Relaxed crystal structures

Tm5Al2O2 (Imma), relaxed in r2SCAN:
{"group": "Imma", "cell": {"a": 6.51, "b": 18.059, "c": 6.537}, "sites": [["Tm", "4c", 0.25, 0.25, 0.25], ["Tm", "8g", 0.25, 0.0096, 0.25], ["Tm", "8h", 0, 0.1357, 0.9387], ["Al", "8h", 0, 0.1227, 0.4783], ["O", "4a", 0, 0, 0], ["O", "4e", 0, 0.25, 0.0245]]}
